Relaxed structures: Fm-3m Pt(110) on Cmce LaOS(110)

8 cells of Pt(110) on 2 of LaOS(110), with [1-12] along [1-12]; the film is strained by +1.4% and −3.6% in the plane and +2.3% along its normal. The learned potential PET-MAD placed the film on the substrate, for up to three pairs of terminations. DFT then relaxed up to 6 Å on each side of the interface, with the rest of the substrate held and the rest of the film rigid, and the same atoms of each slab alone.

The interface (La28O28Pt72S28), relaxed in r2SCAN+rVV10:
156
Lattice="5.9226 7.23 0 -5.9226 7.23 0 0 0 44.8" pbc="T T F"
S -2.094 7.489 6.939
S 3.828 7.489 6.939
La 0.01 5.305 7.277
La 0.01 12.535 7.277
O -1.377 3.823 7.933
O -1.377 11.053 7.933
O 1.356 3.751 8.001
O 1.356 10.981 8.001
S -3.599 7.078 8.366
S 2.324 7.078 8.366
La -0.038 2.023 8.704
La -0.038 9.253 8.704
La -2.968 4.139 9.615
La 2.954 4.139 9.615
S -0.712 6.43 9.867
S 5.21 6.43 9.867
O -1.486 2.459 10.492
O -1.486 9.689 10.492
O 1.469 2.421 10.562
O 1.469 9.651 10.562
S 0.779 5.774 11.205
S 0.779 13.004 11.205
La -2.97 8.011 11.389
La 2.952 8.011 11.389
La 0 2.924 12.347
La 0 10.154 12.347
S -2.221 5.163 12.542
S 3.702 5.163 12.542
O -4.442 8.461 13.246
O -1.481 8.488 13.187
O 1.481 8.461 13.246
O 4.442 8.488 13.187
S -3.702 4.556 13.891
S 2.221 4.556 13.891
La 0 6.795 14.086
La 0 14.025 14.086
La -2.961 8.939 15.05
La 2.961 8.939 15.05
S -0.741 3.948 15.245
S -0.741 11.178 15.245
O -4.442 7.246 15.949
O 1.481 7.246 15.949
O -1.481 7.273 15.89
O 4.442 7.273 15.89
S 0.741 3.342 16.594
S 0.741 10.572 16.594
La -2.961 5.58 16.79
La 2.961 5.58 16.79
La 0 0.494 17.753
La 0 7.724 17.753
S -2.221 2.733 17.949
S -2.221 9.963 17.949
O -1.481 6.058 18.593
O 4.442 6.058 18.593
O -4.442 6.032 18.653
O 1.481 6.032 18.653
S -3.702 9.357 19.297
S 2.221 9.357 19.297
La 0 4.365 19.493
La 0 11.595 19.493
La -2.957 6.51 20.438
La 2.974 6.468 20.454
S -0.746 1.456 20.719
S -0.793 8.732 20.694
O -1.441 4.897 21.267
O -1.49 12.08 21.288
O 1.459 12.11 21.3
O 1.471 4.775 21.434
S 0.819 8.028 21.844
S -5.101 8.116 21.992
La 2.969 10.434 22.164
La -2.968 10.387 22.285
La 0.03 5.23 23.243
La -0.007 12.491 23.166
S -2.265 7.334 23.394
S 3.388 7.524 23.455
O -1.251 3.474 23.698
O -1.361 10.753 23.789
O 1.398 10.799 23.757
O 1.514 3.554 24.296
La 0.041 9.154 24.392
La -0.052 1.887 24.668
S -3.514 6.645 24.976
S 3.156 6.311 25.218
Pt 1.93 3.628 26.428
Pt 1.261 6.376 26.468
Pt -2.549 5.434 26.625
Pt -3.286 8.156 26.619
Pt 4.743 7.099 26.654
Pt -1.909 2.736 26.811
Pt -0.332 11.732 26.782
Pt 0.488 9.017 26.979
Pt 0.348 1.77 27.929
Pt -0.269 4.521 27.872
Pt -4.809 6.329 28.038
Pt -1.004 7.168 28.006
Pt -1.845 9.889 27.99
Pt 3.347 5.298 28.127
Pt 1.882 10.903 28.102
Pt 2.666 8.094 28.155
Pt 1.859 3.519 29.393
Pt -2.47 5.394 29.438
Pt 1.165 6.258 29.447
Pt -3.298 8.085 29.436
Pt -1.77 2.693 29.549
Pt 4.876 7.191 29.508
Pt 0.422 9.008 29.64
Pt -0.324 11.712 29.567
Pt 0.451 1.774 30.891
Pt -0.279 4.48 30.88
Pt 3.367 5.369 30.914
Pt -4.714 6.304 30.905
Pt -1.057 7.167 30.9
Pt 2.667 8.065 30.935
Pt -1.837 9.89 30.883
Pt 1.939 10.836 30.919
Pt -1.785 2.672 32.343
Pt 1.917 3.576 32.343
Pt -2.525 5.384 32.343
Pt 1.176 6.287 32.343
Pt 4.878 7.191 32.343
Pt -3.265 8.095 32.343
Pt 0.436 8.999 32.343
Pt -0.304 11.71 32.343
Pt 0.435 1.769 33.739
Pt -0.305 4.48 33.739
Pt 3.396 5.384 33.739
Pt -4.747 6.288 33.739
Pt -1.045 7.192 33.739
Pt 2.656 8.095 33.739
Pt -1.786 9.903 33.739
Pt 1.916 10.807 33.739
Pt -1.786 2.674 35.169
Pt 1.916 3.578 35.169
Pt -2.526 5.385 35.169
Pt 1.176 6.289 35.169
Pt 4.877 7.193 35.169
Pt -3.266 8.096 35.169
Pt 0.435 9 35.169
Pt -0.305 11.711 35.169
Pt 0.439 1.771 36.659
Pt -0.302 4.483 36.659
Pt 3.4 5.386 36.659
Pt -4.744 6.29 36.659
Pt -1.042 7.194 36.659
Pt 2.66 8.098 36.659
Pt -1.782 9.905 36.659
Pt 1.919 10.809 36.659
Pt -1.782 2.675 37.909
Pt 1.92 3.579 37.909
Pt -2.522 5.387 37.909
Pt 1.179 6.29 37.909
Pt 4.881 7.194 37.909
Pt -3.262 8.098 37.909
Pt 0.439 9.002 37.909
Pt -0.301 11.713 37.909

The strained slab of Fm-3m Pt(110) alone (Pt72), relaxed in r2SCAN+rVV10:
72
Lattice="5.9226 7.23 0 -5.9226 7.23 0 0 0 25.6" pbc="T T F"
Pt -1.751 2.667 7.266
Pt 1.95 3.571 7.266
Pt -2.491 5.379 7.266
Pt 1.21 6.282 7.266
Pt 4.912 7.186 7.266
Pt -3.232 8.09 7.266
Pt 0.47 8.994 7.266
Pt -0.271 11.705 7.266
Pt 0.47 1.764 8.494
Pt -0.27 4.475 8.494
Pt 3.431 5.379 8.494
Pt -4.712 6.282 8.494
Pt -1.011 7.186 8.494
Pt 2.691 8.09 8.494
Pt -1.751 9.898 8.494
Pt 1.95 10.801 8.494
Pt -1.751 2.667 10.004
Pt 1.951 3.571 10.004
Pt -2.491 5.378 10.004
Pt 1.21 6.282 10.004
Pt 4.912 7.186 10.004
Pt -3.232 8.09 10.004
Pt 0.47 8.993 10.004
Pt -0.27 11.705 10.004
Pt 0.47 1.763 11.377
Pt -0.27 4.475 11.377
Pt 3.431 5.378 11.377
Pt -4.712 6.282 11.377
Pt -1.011 7.186 11.377
Pt 2.691 8.09 11.377
Pt -1.751 9.897 11.377
Pt 1.951 10.801 11.377
Pt -1.751 2.667 12.806
Pt 1.95 3.571 12.806
Pt -2.492 5.378 12.806
Pt 1.21 6.282 12.806
Pt 4.912 7.186 12.806
Pt -3.232 8.09 12.806
Pt 0.47 8.993 12.806
Pt -0.271 11.705 12.806
Pt 0.469 1.764 14.203
Pt -0.272 4.475 14.203
Pt 3.43 5.379 14.203
Pt -4.713 6.282 14.203
Pt -1.012 7.186 14.203
Pt 2.69 8.09 14.203
Pt -1.752 9.897 14.203
Pt 1.949 10.801 14.203
Pt -1.752 2.668 15.633
Pt 1.949 3.572 15.633
Pt -2.493 5.38 15.633
Pt 1.209 6.283 15.633
Pt 4.911 7.187 15.633
Pt -3.233 8.091 15.633
Pt 0.469 8.995 15.633
Pt -0.272 11.706 15.633
Pt 0.472 1.766 17.122
Pt -0.268 4.477 17.122
Pt 3.433 5.381 17.122
Pt -4.71 6.285 17.122
Pt -1.008 7.188 17.122
Pt 2.693 8.092 17.122
Pt -1.749 9.9 17.122
Pt 1.953 10.803 17.122
Pt -1.748 2.67 18.373
Pt 1.953 3.574 18.373
Pt -2.489 5.381 18.373
Pt 1.213 6.285 18.373
Pt 4.915 7.189 18.373
Pt -3.229 8.092 18.373
Pt 0.473 8.996 18.373
Pt -0.268 11.707 18.373
